Relaxed structures from a DFT study of an adlayer of NH2 on Al/Co-terminated CoAl(110)

They can include metastable forms and reference structures, such as a clean host or a free molecule. Learned potentials proposed many of the starting structures, and made any amorphous part.

A slab (Al32Co32H2N), relaxed in rev-vdW-DF2 with the first 32 atoms held:
67
Lattice="9.8332 0 0 -3.2777 9.2708 0 0 0 22.5" pbc="T T F"
Al 0 0 6
Co 2.458 0 6
Al 4.917 0 6
Co 7.375 0 6
Co -0.819 2.318 6
Al 1.639 2.318 6
Co 4.097 2.318 6
Al 6.555 2.318 6
Al -1.639 4.635 6
Co 0.819 4.635 6
Al 3.278 4.635 6
Co 5.736 4.635 6
Co -2.458 6.953 6
Al 0 6.953 6
Co 2.458 6.953 6
Al 4.917 6.953 6
Co 0.819 1.159 8.007
Al 3.278 1.159 8.007
Co 5.736 1.159 8.007
Al 8.194 1.159 8.007
Al 0 3.477 8.007
Co 2.458 3.477 8.007
Al 4.917 3.477 8.007
Co 7.375 3.477 8.007
Co -0.819 5.794 8.007
Al 1.639 5.794 8.007
Co 4.097 5.794 8.007
Al 6.555 5.794 8.007
Al -1.639 8.112 8.007
Co 0.819 8.112 8.007
Al 3.278 8.112 8.007
Co 5.736 8.112 8.007
Al 4.914 0 9.999
Co 7.376 0.002 9.992
Al 9.829 0 10.012
Co -0.816 2.318 10
Al 1.642 2.324 10.041
Co 4.101 2.336 10.027
Al 6.561 2.318 10.018
Co 0.829 4.621 10.008
Al 3.274 4.634 10.035
Co 5.719 4.625 10.029
Al 8.19 4.636 10.01
Co -2.458 6.953 9.996
Al -0.003 6.952 10.015
Co 2.456 6.96 9.989
Al 4.925 6.967 10
Co -0.831 9.267 9.985
Co 0.797 1.133 11.942
Co 5.716 1.145 11.915
Co 7.385 3.493 11.939
Co -0.834 5.789 11.933
Co 4.091 5.881 11.891
Co 0.814 8.13 11.933
Co 5.732 8.123 11.943
Al 3.256 1.135 12.041
Co 2.44 3.566 12.035
Al 8.171 1.166 12.138
Al -0.001 3.476 12.135
Al 1.604 5.847 12.097
Al 6.551 5.806 12.136
Al -1.644 8.097 12.138
Al 3.271 8.139 12.149
Al 4.975 3.445 12.262
N 3.631 3.568 13.649
H 3.543 4.422 14.206
H 3.518 2.778 14.292

A slab (Al32Co32H2N), relaxed in rev-vdW-DF2 with the first 32 atoms held:
67
Lattice="9.8332 0 0 -3.2777 9.2708 0 0 0 22.5" pbc="T T F"
Al 0 0 6
Co 2.458 0 6
Al 4.917 0 6
Co 7.375 0 6
Co -0.819 2.318 6
Al 1.639 2.318 6
Co 4.097 2.318 6
Al 6.555 2.318 6
Al -1.639 4.635 6
Co 0.819 4.635 6
Al 3.278 4.635 6
Co 5.736 4.635 6
Co -2.458 6.953 6
Al 0 6.953 6
Co 2.458 6.953 6
Al 4.917 6.953 6
Co 0.819 1.159 8.007
Al 3.278 1.159 8.007
Co 5.736 1.159 8.007
Al 8.194 1.159 8.007
Al 0 3.477 8.007
Co 2.458 3.477 8.007
Al 4.917 3.477 8.007
Co 7.375 3.477 8.007
Co -0.819 5.794 8.007
Al 1.639 5.794 8.007
Co 4.097 5.794 8.007
Al 6.555 5.794 8.007
Al -1.639 8.112 8.007
Co 0.819 8.112 8.007
Al 3.278 8.112 8.007
Co 5.736 8.112 8.007
Al 0 0 10.03
Co 2.455 0.007 9.991
Al 4.916 0 10
Co -0.812 2.316 9.991
Co 4.083 2.317 10.003
Al 6.535 2.332 10.014
Al -1.639 4.635 10
Co 0.824 4.621 10.003
Al 3.278 4.636 10.018
Co 5.732 4.649 10.003
Al 0.02 6.939 10.015
Co 2.473 6.954 10.003
Co 7.367 6.954 9.991
Co 4.101 9.264 9.991
Al 1.631 2.306 10.058
Al 4.925 6.965 10.058
Co 5.687 1.134 11.933
Co 7.382 3.531 11.934
Co -0.825 5.739 11.934
Co 0.869 8.137 11.934
Al 8.077 1.242 12.005
Co 2.468 3.49 11.959
Co 4.088 5.781 11.959
Al -1.52 8.028 12.006
Co 0.734 1.036 12.091
Al 3.234 1.156 12.149
Al 0.012 3.433 12.149
Al 4.933 3.465 12.137
Al 1.623 5.806 12.137
Al 6.544 5.836 12.149
Al 3.323 8.115 12.149
Co 5.824 8.233 12.091
N 9.83 0.002 13.612
H 9.167 0.47 14.241
H -2.621 8.806 14.244

A slab (Al32Co32H8N4), relaxed in rev-vdW-DF2 with the first 32 atoms held:
76
Lattice="9.8332 0 0 -3.2777 9.2708 0 0 0 22.5" pbc="T T F"
Al 0 0 6
Co 2.458 0 6
Al 4.917 0 6
Co 7.375 0 6
Co -0.819 2.318 6
Al 1.639 2.318 6
Co 4.097 2.318 6
Al 6.555 2.318 6
Al -1.639 4.635 6
Co 0.819 4.635 6
Al 3.278 4.635 6
Co 5.736 4.635 6
Co -2.458 6.953 6
Al 0 6.953 6
Co 2.458 6.953 6
Al 4.917 6.953 6
Co 0.819 1.159 8.007
Al 3.278 1.159 8.007
Co 5.736 1.159 8.007
Al 8.194 1.159 8.007
Al 0 3.477 8.007
Co 2.458 3.477 8.007
Al 4.917 3.477 8.007
Co 7.375 3.477 8.007
Co -0.819 5.794 8.007
Al 1.639 5.794 8.007
Co 4.097 5.794 8.007
Al 6.555 5.794 8.007
Al -1.639 8.112 8.007
Co 0.819 8.112 8.007
Al 3.278 8.112 8.007
Co 5.736 8.112 8.007
Al 0.007 0.018 10.01
Co 7.358 0.025 9.991
Co -0.804 2.307 9.989
Al 1.629 2.312 9.997
Co 4.081 2.309 10.048
Al 6.544 2.318 10.005
Al -1.633 4.635 9.974
Co 5.74 4.636 10.049
Co 0.826 4.66 10.009
Al 3.288 4.655 10.019
Co 2.461 6.933 10.031
Co 7.346 6.944 9.995
Al 0.001 6.951 10.001
Al 4.911 6.95 10.01
Co -0.801 9.261 10.012
Al 1.64 9.263 10.052
Co 2.396 3.514 11.869
Co 7.412 3.501 11.861
Co -0.895 5.802 11.881
Co 5.706 8.169 11.883
Co 5.821 1.216 12.023
Co 0.818 1.264 12.012
Co 4.092 5.907 12.012
Co 0.693 8.042 12
Al -1.723 8.11 12.017
Al 3.253 8.184 12.015
Al 3.302 1.075 12.082
Al 8.245 1.189 12.094
Al -0.044 3.538 12.08
Al 4.849 3.511 12.079
Al 1.689 5.764 12.245
Al 6.582 5.779 12.25
N 2.114 1.367 13.582
N 5.337 2.402 13.601
N 1.068 6.955 13.645
N 5.252 5.861 13.664
H 2.006 2.255 14.086
H 4.615 2.03 14.227
H 6.17 2.6 14.162
H 0.232 6.731 14.191
H 5.157 6.71 14.226
H 2.003 0.609 14.263
H 5.116 5.06 14.289
H 1.765 7.351 14.283

A slab (Al32Co32H8N4), relaxed in rev-vdW-DF2 with the first 32 atoms held:
76
Lattice="9.8332 0 0 -3.2777 9.2708 0 0 0 22.5" pbc="T T F"
Al 0 0 6
Co 2.458 0 6
Al 4.917 0 6
Co 7.375 0 6
Co -0.819 2.318 6
Al 1.639 2.318 6
Co 4.097 2.318 6
Al 6.555 2.318 6
Al -1.639 4.635 6
Co 0.819 4.635 6
Al 3.278 4.635 6
Co 5.736 4.635 6
Co -2.458 6.953 6
Al 0 6.953 6
Co 2.458 6.953 6
Al 4.917 6.953 6
Co 0.819 1.159 8.007
Al 3.278 1.159 8.007
Co 5.736 1.159 8.007
Al 8.194 1.159 8.007
Al 0 3.477 8.007
Co 2.458 3.477 8.007
Al 4.917 3.477 8.007
Co 7.375 3.477 8.007
Co -0.819 5.794 8.007
Al 1.639 5.794 8.007
Co 4.097 5.794 8.007
Al 6.555 5.794 8.007
Al -1.639 8.112 8.007
Co 0.819 8.112 8.007
Al 3.278 8.112 8.007
Co 5.736 8.112 8.007
Al 0.006 0.01 10.039
Co 7.372 0.021 10.03
Co -0.799 2.292 10.014
Al 1.641 2.318 9.986
Co 4.083 2.317 10.033
Al 6.547 2.319 10.006
Al -1.623 4.644 9.989
Co 0.823 4.639 9.98
Al 3.289 4.657 10.008
Al -0.006 6.941 9.981
Co 2.47 6.932 9.993
Co 7.333 6.95 10.015
Co -0.814 9.269 9.997
Al 1.645 9.268 10.015
Co 5.741 4.643 10.057
Al 4.915 6.957 10.053
Co 2.424 3.524 11.858
Co 7.433 3.497 11.859
Co -0.806 5.809 11.931
Co 0.783 8.042 11.899
Co 5.801 1.182 11.984
Co 0.894 1.268 11.97
Co 4.064 5.862 12.04
Al -1.626 8.064 12.031
Al 3.203 8.131 12.019
Co 5.795 8.169 11.998
Al 3.334 1.072 12.075
Al -0.018 3.532 12.094
Al 4.874 3.484 12.078
Al 1.629 5.788 12.141
Al 8.219 1.21 12.182
Al 6.616 5.772 12.242
N 2.126 1.278 13.587
N 5.345 2.372 13.598
N 5.261 5.793 13.648
N 5.379 9.251 13.642
H 2.019 2.133 14.142
H 9.462 0.179 14.241
H 2.111 0.476 14.229
H 4.626 2.004 14.231
H 6.188 2.547 14.154
H 5.185 6.637 14.222
H 4.585 8.993 14.241
H 5.16 4.984 14.27

A slab (Al32Co32H8N4), relaxed in rev-vdW-DF2 with the first 32 atoms held:
76
Lattice="9.8332 0 0 -3.2777 9.2708 0 0 0 22.5" pbc="T T F"
Al 0 0 6
Co 2.458 0 6
Al 4.917 0 6
Co 7.375 0 6
Co -0.819 2.318 6
Al 1.639 2.318 6
Co 4.097 2.318 6
Al 6.555 2.318 6
Al -1.639 4.635 6
Co 0.819 4.635 6
Al 3.278 4.635 6
Co 5.736 4.635 6
Co -2.458 6.953 6
Al 0 6.953 6
Co 2.458 6.953 6
Al 4.917 6.953 6
Co 0.819 1.159 8.007
Al 3.278 1.159 8.007
Co 5.736 1.159 8.007
Al 8.194 1.159 8.007
Al 0 3.477 8.007
Co 2.458 3.477 8.007
Al 4.917 3.477 8.007
Co 7.375 3.477 8.007
Co -0.819 5.794 8.007
Al 1.639 5.794 8.007
Co 4.097 5.794 8.007
Al 6.555 5.794 8.007
Al -1.639 8.112 8.007
Co 0.819 8.112 8.007
Al 3.278 8.112 8.007
Co 5.736 8.112 8.007
Al -0.005 0.014 9.963
Co 2.445 0.002 9.959
Al 4.912 0.014 9.963
Co 7.362 0.002 9.959
Co -0.817 2.34 10.01
Al 1.64 2.329 10.01
Co 4.1 2.34 10.01
Al 6.556 2.329 10.01
Co 2.449 6.943 10.022
Co 7.366 6.943 10.022
Al -0.005 6.955 10.007
Al 4.912 6.955 10.007
Al -1.636 4.646 10.066
Co 0.819 4.626 10.076
Al 3.281 4.646 10.066
Co 5.736 4.626 10.076
Co 0.762 1.15 11.892
Co 5.678 1.15 11.892
Co 0.795 8.225 11.867
Co 5.711 8.225 11.867
Al 3.215 1.16 12.008
Al 8.131 1.16 12.008
Co 2.405 3.515 12.001
Co 7.322 3.515 12.001
Co -0.854 5.978 11.99
Co 4.063 5.978 11.99
Al -1.689 8.191 12.078
Al 3.227 8.191 12.078
Al -0.013 3.437 12.191
Al 4.903 3.437 12.191
Al 1.65 5.827 12.187
Al 6.567 5.827 12.187
N 3.593 3.431 13.638
N 8.51 3.431 13.638
N 0.347 5.982 13.613
N 5.264 5.982 13.613
H 3.513 2.608 14.244
H 8.43 2.608 14.244
H 3.395 4.259 14.207
H 8.312 4.259 14.207
H 0.279 6.844 14.16
H 5.195 6.844 14.16
H 0.295 5.193 14.268
H 5.211 5.193 14.268

A slab (Al32Co32H8N4), relaxed in rev-vdW-DF2 with the first 32 atoms held:
76
Lattice="9.8332 0 0 -3.2777 9.2708 0 0 0 22.5" pbc="T T F"
Al 0 0 6
Co 2.458 0 6
Al 4.917 0 6
Co 7.375 0 6
Co -0.819 2.318 6
Al 1.639 2.318 6
Co 4.097 2.318 6
Al 6.555 2.318 6
Al -1.639 4.635 6
Co 0.819 4.635 6
Al 3.278 4.635 6
Co 5.736 4.635 6
Co -2.458 6.953 6
Al 0 6.953 6
Co 2.458 6.953 6
Al 4.917 6.953 6
Co 0.819 1.159 8.007
Al 3.278 1.159 8.007
Co 5.736 1.159 8.007
Al 8.194 1.159 8.007
Al 0 3.477 8.007
Co 2.458 3.477 8.007
Al 4.917 3.477 8.007
Co 7.375 3.477 8.007
Co -0.819 5.794 8.007
Al 1.639 5.794 8.007
Co 4.097 5.794 8.007
Al 6.555 5.794 8.007
Al -1.639 8.112 8.007
Co 0.819 8.112 8.007
Al 3.278 8.112 8.007
Co 5.736 8.112 8.007
Al 0.007 0.014 10.001
Co 2.464 0.001 9.996
Al 4.92 -0.001 10.028
Co 7.348 0.008 9.993
Co -0.798 2.321 10.013
Al 1.637 2.309 10.001
Co 4.088 2.315 10.049
Al 6.554 2.323 10.032
Al -1.626 4.641 10.013
Co 0.81 4.636 10.006
Al 3.286 4.659 10.015
Co 2.471 6.942 10.005
Al 4.908 6.944 10.021
Co 7.347 6.947 9.996
Al 0.002 6.959 9.963
Co 5.758 4.624 10.057
Co 2.409 3.532 11.867
Co -0.809 5.908 11.881
Co 0.765 8.056 11.905
Co 5.703 8.168 11.882
Al 8.219 1.149 12.016
Co 0.808 1.243 11.987
Co 5.795 1.184 12.024
Co 7.411 3.558 11.957
Co 4.075 5.889 12.036
Al -1.688 8.121 12.042
Al 3.293 1.079 12.082
Al 4.859 3.505 12.09
Al 1.64 5.809 12.142
Al 3.213 8.152 12.089
Al 0.004 3.535 12.181
Al 6.578 5.824 12.194
N 2.097 1.323 13.583
N 5.313 2.368 13.603
N 8.532 3.552 13.641
N 5.288 5.874 13.65
H 1.981 2.198 14.105
H 4.587 2.005 14.231
H 6.147 2.569 14.161
H 8.558 2.725 14.249
H -1.398 4.383 14.229
H 5.17 6.72 14.213
H 2.016 0.55 14.253
H 5.181 5.071 14.28

A slab (Al32Co32H12N6), relaxed in rev-vdW-DF2 with the first 32 atoms held:
82
Lattice="9.8332 0 0 -3.2777 9.2708 0 0 0 22.5" pbc="T T F"
Al 0 0 6
Co 2.458 0 6
Al 4.917 0 6
Co 7.375 0 6
Co -0.819 2.318 6
Al 1.639 2.318 6
Co 4.097 2.318 6
Al 6.555 2.318 6
Al -1.639 4.635 6
Co 0.819 4.635 6
Al 3.278 4.635 6
Co 5.736 4.635 6
Co -2.458 6.953 6
Al 0 6.953 6
Co 2.458 6.953 6
Al 4.917 6.953 6
Co 0.819 1.159 8.007
Al 3.278 1.159 8.007
Co 5.736 1.159 8.007
Al 8.194 1.159 8.007
Al 0 3.477 8.007
Co 2.458 3.477 8.007
Al 4.917 3.477 8.007
Co 7.375 3.477 8.007
Co -0.819 5.794 8.007
Al 1.639 5.794 8.007
Co 4.097 5.794 8.007
Al 6.555 5.794 8.007
Al -1.639 8.112 8.007
Co 0.819 8.112 8.007
Al 3.278 8.112 8.007
Co 5.736 8.112 8.007
Al 0.005 0.02 9.967
Al 4.922 0.02 9.967
Co -0.801 2.338 10.001
Al 1.629 2.33 10.029
Co 4.115 2.338 10.001
Al 6.545 2.33 10.029
Al -0.011 6.937 9.982
Al 4.906 6.937 9.982
Co 2.452 6.955 10.04
Co 7.369 6.955 10.04
Co -0.848 9.261 9.97
Co 4.069 9.261 9.97
Al -1.64 4.647 10.055
Co 0.821 4.628 10.069
Al 3.276 4.647 10.055
Co 5.737 4.628 10.069
Co 0.727 8.204 11.794
Co 5.643 8.204 11.794
Al 3.203 1.19 11.911
Al 8.119 1.19 11.911
Co 0.688 1.145 11.972
Co 5.605 1.145 11.973
Co 2.412 3.54 11.995
Co 7.329 3.54 11.995
Co -0.863 5.962 11.974
Co 4.054 5.963 11.974
Al -0.011 3.453 12.177
Al 4.906 3.453 12.178
Al 1.638 5.834 12.181
Al 6.555 5.833 12.18
Al -1.682 8.164 12.182
Al 3.234 8.164 12.183
N 1.135 0.091 13.646
N 6.051 0.091 13.647
N 3.6 3.443 13.636
N 8.517 3.442 13.636
N 0.339 5.985 13.617
N 5.256 5.987 13.617
H 3.546 2.611 14.232
H 8.462 2.61 14.231
H 3.398 4.265 14.212
H 8.314 4.263 14.212
H 0.228 6.84 14.168
H 5.145 6.842 14.167
H -2.975 9.208 14.221
H 1.942 9.209 14.222
H 1.864 0.479 14.252
H 6.781 0.48 14.253
H 0.296 5.19 14.265
H 5.212 5.192 14.266

A slab (Al32Co32H12N6), relaxed in rev-vdW-DF2 with the first 32 atoms held:
82
Lattice="9.8332 0 0 -3.2777 9.2708 0 0 0 22.5" pbc="T T F"
Al 0 0 6
Co 2.458 0 6
Al 4.917 0 6
Co 7.375 0 6
Co -0.819 2.318 6
Al 1.639 2.318 6
Co 4.097 2.318 6
Al 6.555 2.318 6
Al -1.639 4.635 6
Co 0.819 4.635 6
Al 3.278 4.635 6
Co 5.736 4.635 6
Co -2.458 6.953 6
Al 0 6.953 6
Co 2.458 6.953 6
Al 4.917 6.953 6
Co 0.819 1.159 8.007
Al 3.278 1.159 8.007
Co 5.736 1.159 8.007
Al 8.194 1.159 8.007
Al 0 3.477 8.007
Co 2.458 3.477 8.007
Al 4.917 3.477 8.007
Co 7.375 3.477 8.007
Co -0.819 5.794 8.007
Al 1.639 5.794 8.007
Co 4.097 5.794 8.007
Al 6.555 5.794 8.007
Al -1.639 8.112 8.007
Co 0.819 8.112 8.007
Al 3.278 8.112 8.007
Co 5.736 8.112 8.007
Al 0.006 0.013 9.984
Co 2.44 0.011 10.011
Al 4.913 0.009 10.007
Co 7.381 0.005 9.969
Al 1.631 2.325 10.025
Co 4.115 2.305 10.03
Al 6.56 2.319 9.969
Co 9.004 2.323 10.023
Al 3.296 4.646 10.039
Co 5.731 4.649 10.032
Al -1.622 4.657 10.004
Co 2.429 6.943 10.017
Al 4.911 6.944 9.981
Co 7.372 6.922 10.014
Al -0.005 6.95 10.043
Co 0.844 4.629 10.063
Co 7.328 3.526 11.837
Co 5.699 8.15 11.836
Co 5.784 1.255 11.922
Co 0.835 1.163 11.988
Co 2.479 3.529 11.956
Co -0.846 5.871 12.038
Co 4.081 5.956 11.984
Al -1.718 8.128 12.012
Co 0.857 8.178 11.973
Al 3.253 8.15 11.971
Al 8.206 1.122 12.069
Al 3.253 1.158 12.057
Al -0.061 3.493 12.078
Al 4.904 3.5 12.12
Al 1.66 5.816 12.209
Al 6.596 5.779 12.229
N 3.712 0.054 13.604
N 6.98 1.301 13.582
N 0.395 2.356 13.594
N 3.627 3.421 13.627
N 5.266 5.959 13.624
N 0.354 5.826 13.663
H 6.856 2.162 14.126
H 1.237 2.535 14.149
H 4.541 0.22 14.181
H 6.974 0.506 14.234
H -0.335 2.003 14.222
H 3.618 2.571 14.205
H 3.422 4.225 14.226
H 0.246 6.672 14.227
H 5.2 6.83 14.157
H -0.35 9.051 14.21
H 0.244 5.015 14.281
H 5.184 5.179 14.287

A slab (Al32Co32H12N6), relaxed in rev-vdW-DF2 with the first 32 atoms held:
82
Lattice="9.8332 0 0 -3.2777 9.2708 0 0 0 22.5" pbc="T T F"
Al 0 0 6
Co 2.458 0 6
Al 4.917 0 6
Co 7.375 0 6
Co -0.819 2.318 6
Al 1.639 2.318 6
Co 4.097 2.318 6
Al 6.555 2.318 6
Al -1.639 4.635 6
Co 0.819 4.635 6
Al 3.278 4.635 6
Co 5.736 4.635 6
Co -2.458 6.953 6
Al 0 6.953 6
Co 2.458 6.953 6
Al 4.917 6.953 6
Co 0.819 1.159 8.007
Al 3.278 1.159 8.007
Co 5.736 1.159 8.007
Al 8.194 1.159 8.007
Al 0 3.477 8.007
Co 2.458 3.477 8.007
Al 4.917 3.477 8.007
Co 7.375 3.477 8.007
Co -0.819 5.794 8.007
Al 1.639 5.794 8.007
Co 4.097 5.794 8.007
Al 6.555 5.794 8.007
Al -1.639 8.112 8.007
Co 0.819 8.112 8.007
Al 3.278 8.112 8.007
Co 5.736 8.112 8.007
Al 0.007 0.015 9.992
Co 7.357 0.017 10.018
Al 1.622 2.326 10.005
Al 6.567 2.344 9.982
Co 9.007 2.298 10
Co 4.092 2.352 9.968
Co 0.829 4.65 10.014
Al 3.279 4.649 10.041
Al 8.184 4.645 10.044
Co 2.455 6.949 10.04
Al 4.905 6.944 9.981
Co -0.834 9.245 9.992
Al 1.624 9.256 9.959
Co 5.745 4.636 10.05
Al -0.002 6.959 10.056
Co 7.368 6.951 10.074
Co 5.615 1.236 11.779
Co 5.624 8.196 11.821
Al 3.195 1.22 11.903
Co 4.048 5.952 11.948
Co 0.705 1.17 11.975
Al -0.03 3.47 11.951
Co 2.392 3.538 11.974
Co 7.25 3.465 11.985
Co -0.862 5.867 12.016
Co 0.772 8.302 11.961
Al 4.839 3.497 12.149
Al 8.134 1.185 12.178
Al 1.61 5.818 12.158
Al 6.567 5.779 12.201
Al -1.653 8.142 12.182
Al 3.23 8.173 12.159
N 1.105 0.063 13.632
N 7.632 2.355 13.647
N 3.56 3.431 13.635
N 0.338 5.772 13.648
N 5.239 5.982 13.605
N 1.957 8.331 13.616
H 5.134 6.845 14.144
H 6.79 2.224 14.212
H 3.462 2.597 14.222
H 3.346 4.25 14.212
H 0.281 4.928 14.227
H 0.112 6.578 14.238
H -3.015 9.188 14.196
H 1.845 9.189 14.158
H 1.844 0.398 14.259
H 8.377 2.685 14.27
H 5.202 5.199 14.269
H 1.913 7.536 14.265

A slab (Al32Co32H12N6), relaxed in rev-vdW-DF2 with the first 32 atoms held:
82
Lattice="9.8332 0 0 -3.2777 9.2708 0 0 0 22.5" pbc="T T F"
Al 0 0 6
Co 2.458 0 6
Al 4.917 0 6
Co 7.375 0 6
Co -0.819 2.318 6
Al 1.639 2.318 6
Co 4.097 2.318 6
Al 6.555 2.318 6
Al -1.639 4.635 6
Co 0.819 4.635 6
Al 3.278 4.635 6
Co 5.736 4.635 6
Co -2.458 6.953 6
Al 0 6.953 6
Co 2.458 6.953 6
Al 4.917 6.953 6
Co 0.819 1.159 8.007
Al 3.278 1.159 8.007
Co 5.736 1.159 8.007
Al 8.194 1.159 8.007
Al 0 3.477 8.007
Co 2.458 3.477 8.007
Al 4.917 3.477 8.007
Co 7.375 3.477 8.007
Co -0.819 5.794 8.007
Al 1.639 5.794 8.007
Co 4.097 5.794 8.007
Al 6.555 5.794 8.007
Al -1.639 8.112 8.007
Co 0.819 8.112 8.007
Al 3.278 8.112 8.007
Co 5.736 8.112 8.007
Al 0.013 0.008 10.024
Co 2.422 0.006 10.001
Al 4.92 0.02 9.994
Al 1.646 2.327 10.011
Co 4.119 2.321 10.014
Al 6.55 2.304 9.999
Co 9.003 2.32 10.028
Co 0.84 4.611 10.027
Al 3.291 4.643 10.024
Co 5.7 4.641 10.001
Al -1.635 4.655 9.994
Al -0.005 6.94 9.999
Co -2.437 6.956 10.014
Co 2.447 6.955 10.028
Al 4.924 6.963 10.011
Co 4.118 9.246 10.027
Co 7.33 3.526 11.856
Co 0.775 8.162 11.857
Al 3.3 1.141 12.011
Co 5.718 1.234 11.994
Co 0.87 1.25 11.976
Co 2.487 3.538 11.956
Al 6.578 5.776 12.011
Co -0.838 5.869 11.995
Co 4.147 5.886 11.976
Co 5.764 8.173 11.955
Al 8.173 1.146 12.062
Al -0.07 3.519 12.076
Al 1.617 5.782 12.063
Al 3.208 8.155 12.076
Al 4.916 3.514 12.178
Al -1.64 8.149 12.178
N 7.005 1.292 13.61
N 0.406 2.378 13.596
N 3.6 3.536 13.642
N 0.448 5.928 13.611
N 3.685 7.014 13.595
N 6.876 8.171 13.642
H 6.852 2.153 14.142
H 0.295 6.789 14.142
H -0.359 2.082 14.215
H 1.23 2.592 14.165
H 3.633 2.708 14.25
H 3.515 4.371 14.228
H 2.921 6.719 14.216
H 4.51 7.23 14.163
H 6.909 7.343 14.25
H -3.043 9.006 14.228
H 6.913 0.502 14.259
H 0.356 5.139 14.26

A slab (Al32Co32H16N8), relaxed in rev-vdW-DF2 with the first 32 atoms held:
88
Lattice="9.8332 0 0 -3.2777 9.2708 0 0 0 22.5" pbc="T T F"
Al 0 0 6
Co 2.458 0 6
Al 4.917 0 6
Co 7.375 0 6
Co -0.819 2.318 6
Al 1.639 2.318 6
Co 4.097 2.318 6
Al 6.555 2.318 6
Al -1.639 4.635 6
Co 0.819 4.635 6
Al 3.278 4.635 6
Co 5.736 4.635 6
Co -2.458 6.953 6
Al 0 6.953 6
Co 2.458 6.953 6
Al 4.917 6.953 6
Co 0.819 1.159 8.007
Al 3.278 1.159 8.007
Co 5.736 1.159 8.007
Al 8.194 1.159 8.007
Al 0 3.477 8.007
Co 2.458 3.477 8.007
Al 4.917 3.477 8.007
Co 7.375 3.477 8.007
Co -0.819 5.794 8.007
Al 1.639 5.794 8.007
Co 4.097 5.794 8.007
Al 6.555 5.794 8.007
Al -1.639 8.112 8.007
Co 0.819 8.112 8.007
Al 3.278 8.112 8.007
Co 5.736 8.112 8.007
Al 0.01 0.004 10.007
Co 2.43 0.016 10.02
Al 4.917 0.011 10.007
Al 1.64 2.329 10.006
Co 4.121 2.297 10.02
Al 6.565 2.322 10.006
Co 8.985 2.333 10.021
Al -1.638 4.646 10.007
Co 0.843 4.614 10.021
Al 3.287 4.64 10.007
Co 5.707 4.651 10.021
Co -2.434 6.932 10.02
Al 0.01 6.958 10.007
Co 2.43 6.969 10.02
Al 4.917 6.964 10.007
Co 4.121 9.249 10.021
Co 0.854 1.222 11.947
Co 5.784 1.213 11.948
Co 2.507 3.53 11.948
Co 7.408 3.54 11.948
Co -0.772 5.848 11.948
Co 4.131 5.858 11.947
Co 0.853 8.175 11.948
Co 5.784 8.165 11.948
Al 3.271 1.158 12.06
Al 8.195 1.152 12.06
Al -0.007 3.475 12.059
Al 4.917 3.469 12.06
Al 1.639 5.788 12.06
Al 6.549 5.793 12.059
Al -1.639 8.106 12.06
Al 3.27 8.111 12.06
N 3.734 0.033 13.61
N 6.981 1.214 13.61
N 0.457 2.35 13.609
N 3.703 3.532 13.611
N 7.01 4.669 13.61
N 0.425 5.85 13.611
N 3.733 6.986 13.61
N -2.853 8.166 13.611
H 4.569 0.21 14.175
H 6.976 0.396 14.233
H -0.313 2.073 14.232
H 6.872 2.061 14.176
H 1.292 2.53 14.175
H 3.697 2.715 14.234
H 3.594 4.38 14.175
H 6.24 4.391 14.232
H 7.846 4.847 14.175
H 0.421 5.032 14.233
H 0.316 6.697 14.176
H 2.964 6.708 14.233
H 4.569 7.165 14.175
H 6.976 7.348 14.233
H -2.963 9.013 14.177
H -0.313 9.026 14.233

A slab (Al32Co32H16N8), relaxed in rev-vdW-DF2 with the first 32 atoms held:
88
Lattice="9.8332 0 0 -3.2777 9.2708 0 0 0 22.5" pbc="T T F"
Al 0 0 6
Co 2.458 0 6
Al 4.917 0 6
Co 7.375 0 6
Co -0.819 2.318 6
Al 1.639 2.318 6
Co 4.097 2.318 6
Al 6.555 2.318 6
Al -1.639 4.635 6
Co 0.819 4.635 6
Al 3.278 4.635 6
Co 5.736 4.635 6
Co -2.458 6.953 6
Al 0 6.953 6
Co 2.458 6.953 6
Al 4.917 6.953 6
Co 0.819 1.159 8.007
Al 3.278 1.159 8.007
Co 5.736 1.159 8.007
Al 8.194 1.159 8.007
Al 0 3.477 8.007
Co 2.458 3.477 8.007
Al 4.917 3.477 8.007
Co 7.375 3.477 8.007
Co -0.819 5.794 8.007
Al 1.639 5.794 8.007
Co 4.097 5.794 8.007
Al 6.555 5.794 8.007
Al -1.639 8.112 8.007
Co 0.819 8.112 8.007
Al 3.278 8.112 8.007
Co 5.736 8.112 8.007
Al 0.004 0.012 10.005
Co 2.444 0.019 10.007
Al 4.918 0.015 10.001
Al 1.631 2.324 9.959
Co 4.104 2.321 10.026
Al 6.569 2.331 10.011
Co 9.002 2.313 10.002
Co 0.818 4.633 10.006
Co 5.696 4.627 10.034
Al -1.644 4.657 9.996
Al 4.899 6.949 10.047
Co -2.449 6.969 9.974
Al 0.002 6.966 9.991
Co 4.116 9.254 10.029
Al 3.27 4.626 10.081
Co 2.446 6.939 10.066
Co 5.771 1.232 11.927
Co 0.833 1.315 11.933
Co 7.322 3.611 11.941
Al 6.562 5.844 11.936
Co -0.856 5.956 11.924
Co 0.818 8.176 11.928
Co 2.273 3.352 11.979
Al -0.132 3.534 12.011
Al 3.243 8.131 12.034
Co 5.771 8.194 11.958
Al 3.329 1.154 12.056
Al 8.197 1.166 12.105
Al 4.884 3.448 12.149
Al 1.607 5.719 12.066
Al -1.683 8.179 12.058
Co 4.068 5.795 12.194
N 1.596 2.274 13.538
N 6.893 1.115 13.601
N 8.551 3.535 13.582
N 0.394 5.961 13.556
N -2.866 8.204 13.625
N 0.403 9.248 13.605
N 4.537 4.477 13.714
N 3.6 7.188 13.66
H -1.471 4.384 14.118
H 0.352 6.838 14.081
H 4.502 0.171 14.184
H 6.842 0.255 14.16
H 2.267 1.802 14.158
H 6.652 1.91 14.198
H 0.912 2.723 14.158
H 8.427 2.718 14.191
H 0.318 5.177 14.214
H 4.453 7.315 14.213
H 6.987 7.377 14.236
H -0.367 8.934 14.211
H -3.009 9.043 14.194
H 3.703 4.307 14.283
H 5.296 4.812 14.315
H 2.853 6.841 14.27
